Relaxed surfaces of PdRu3Ga4 (P4/mmm)

Miller indices refer to the conventional cell with roughly a = 3.0 Å, c = 12.1 Å. A slab's termination, or an adsorbate's site, needn't be the most stable one. Unless it was free, the lattice is the bulk crystal's, which may come from another functional.

A (001) slab (8 Ga, 2 Pd and 6 Ru atoms), relaxed in r2SCAN:
16
Lattice="3.0305 0 0 0 6.0609 0 0 0 26.3684" pbc="T T F"
Pd 0 0 7.461
Ga 1.515 1.519 8.818
Ga 1.515 4.542 8.818
Ru 0 3.03 10.113
Ru 0 0 10.295
Ga 1.515 1.532 11.719
Ga 1.515 4.529 11.719
Ru 0 0 13.208
Ru 0 3.03 13.16
Ga 1.515 1.498 14.65
Ga 1.515 4.563 14.65
Ru 0 3.03 16.074
Ru 0 0 16.256
Ga 1.515 1.512 17.551
Ga 1.515 4.549 17.551
Pd 0 3.03 18.907

A (001) slab (4 Ga, 1 Pd and 3 Ru atoms), relaxed in r2SCAN with the first 4 atoms held:
8
Lattice="3.0305 0 0 0 3.0305 0 0 0 24.7461" pbc="T T F"
Ga 1.515 1.515 10.093
Ru 0 0 11.562
Ga 1.515 1.515 13.031
Ru 0 0 14.551
Ga 1.515 1.515 7.275
Ru 0 0 8.52
Ga 1.515 1.515 16.003
Pd 0 0 17.425

A (110) slab (20 Ga, 5 Pd and 15 Ru atoms), relaxed in r2SCAN:
40
Lattice="4.2857 0 0 0 11.9484 0 0 0 22.9914" pbc="T T F"
Ga 2.143 1.614 7.101
Ga 2.143 10.335 7.101
Ga 2.143 4.523 7.189
Ga 2.143 7.426 7.189
Pd 0 0 7.336
Ru 0 3.02 7.275
Ru 0 5.974 7.308
Ru 0 8.929 7.275
Ga 0 1.604 9.332
Ga 0 10.345 9.332
Pd 2.143 0 9.424
Ru 2.143 2.987 9.372
Ga 0 4.49 9.373
Ru 2.143 5.974 9.414
Ga 0 7.458 9.373
Ru 2.143 8.962 9.372
Pd 0 0 11.496
Ga 2.143 1.619 11.496
Ru 0 2.968 11.496
Ga 2.143 4.481 11.496
Ru 0 5.974 11.496
Ga 2.143 7.467 11.496
Ru 0 8.981 11.496
Ga 2.143 10.329 11.496
Pd 2.143 0 13.567
Ru 2.143 2.987 13.62
Ga 0 4.49 13.618
Ru 2.143 5.974 13.577
Ga 0 7.458 13.618
Ru 2.143 8.962 13.62
Ga 0 1.604 13.66
Ga 0 10.345 13.66
Pd 0 0 15.656
Ru 0 3.02 15.716
Ru 0 5.974 15.683
Ru 0 8.929 15.716
Ga 2.143 4.523 15.803
Ga 2.143 7.426 15.803
Ga 2.143 1.614 15.891
Ga 2.143 10.335 15.891

A (104) slab (20 Ga, 5 Pd and 15 Ru atoms), relaxed in r2SCAN:
40
Lattice="3.0305 0 0 0 17.0207 0 0 0 23.1129" pbc="T T F"
Ga 1.515 6.123 7.041
Ga 1.515 1.97 7.253
Ru 0 4.094 7.34
Ga 1.515 10.603 7.284
Ga 1.515 14.793 7.315
Pd 0 8.289 7.37
Ru 0 12.685 7.391
Ru 0 16.89 7.433
Ga 1.515 4.002 9.326
Ga 1.515 8.445 9.438
Ru 0 10.517 9.411
Ga 1.515 12.64 9.45
Ru 0 1.952 9.488
Pd 0 6.185 9.46
Ru 0 14.738 9.51
Ga 1.515 16.841 9.485
Ga 1.515 1.866 11.501
Ru 0 8.326 11.485
Ga 1.515 10.465 11.521
Pd 0 4.071 11.556
Ga 1.515 6.277 11.612
Ru 0 12.582 11.556
Ga 1.515 14.698 11.592
Ru 0 16.838 11.628
Ru 0 6.19 13.625
Ga 1.515 8.322 13.628
Ru 0 10.426 13.602
Pd 0 1.958 13.652
Ga 1.515 12.523 13.663
Ru 0 14.646 13.702
Ga 1.515 16.718 13.675
Ga 1.515 4.141 13.787
Ru 0 8.273 15.68
Ru 0 12.478 15.722
Pd 0 16.874 15.743
Ru 0 4.048 15.773
Ga 1.515 10.37 15.798
Ga 1.515 14.56 15.828
Ga 1.515 6.172 15.86
Ga 1.515 2.019 16.072

A (103) slab (40 Ga, 10 Pd and 30 Ru atoms), relaxed in r2SCAN:
80
Lattice="3.0305 0 0 0 30.0279 0 0 0 26.4786" pbc="T T F"
Ru 0 4.655 7.522
Ga 1.515 2.584 7.635
Ga 1.515 17.294 7.59
Ru 0 15.334 7.888
Ru 0 0.543 8.019
Ga 1.515 13.284 8.012
Ga 1.515 28.514 8.207
Ga 1.515 8.961 8.384
Pd 0 11.124 8.458
Ga 1.515 24.18 8.497
Pd 0 26.314 8.603
Ru 0 6.985 8.944
Ga 1.515 20.134 9.143
Ru 0 22.228 9.061
Ga 1.515 4.933 9.48
Ru 0 18.062 9.456
Ru 0 2.873 9.791
Ga 1.515 15.841 9.898
Ga 1.515 0.804 10.075
Ru 0 13.695 10.161
Ru 0 28.751 10.34
Ga 1.515 11.651 10.481
Ga 1.515 26.72 10.667
Pd 0 9.402 10.828
Ga 1.515 7.287 10.973
Ga 1.515 22.349 11.042
Pd 0 24.526 10.963
Ru 0 20.311 11.38
Ru 0 5.307 11.534
Ga 1.515 18.206 11.605
Ga 1.515 3.173 11.858
Ru 0 16.119 11.932
Ru 0 1.087 12.166
Ga 1.515 13.995 12.233
Ga 1.515 29.022 12.443
Ru 0 11.854 12.522
Ru 0 26.915 12.718
Ga 1.515 9.846 12.921
Ga 1.515 24.898 13.084
Pd 0 7.674 13.239
Pd 0 22.688 13.239
Ga 1.515 20.477 13.394
Ga 1.515 5.501 13.558
Ru 0 18.461 13.761
Ru 0 3.494 13.956
Ga 1.515 16.353 14.035
Ga 1.515 1.352 14.245
Ru 0 14.26 14.313
Ru 0 29.257 14.546
Ga 1.515 12.175 14.621
Ru 0 10.041 14.944
Ga 1.515 27.169 14.874
Ru 0 25.064 15.099
Ga 1.515 23.027 15.436
Ga 1.515 8.061 15.506
Pd 0 20.85 15.516
Pd 0 5.945 15.651
Ga 1.515 18.655 15.811
Ga 1.515 3.697 15.998
Ru 0 16.625 16.139
Ru 0 1.653 16.318
Ga 1.515 14.544 16.404
Ga 1.515 29.534 16.58
Ru 0 12.475 16.688
Ga 1.515 10.415 16.999
Ru 0 27.313 17.022
Ga 1.515 25.241 17.336
Ru 0 23.147 17.418
Ru 0 8.362 17.535
Pd 0 19.062 17.876
Pd 0 4.223 18.021
Ga 1.515 21.195 17.981
Ga 1.515 6.387 18.095
Ga 1.515 16.861 18.271
Ga 1.515 2.063 18.466
Ru 0 14.804 18.46
Ru 0 0.014 18.59
Ga 1.515 12.763 18.844
Ga 1.515 28.082 18.888
Ru 0 10.693 18.956
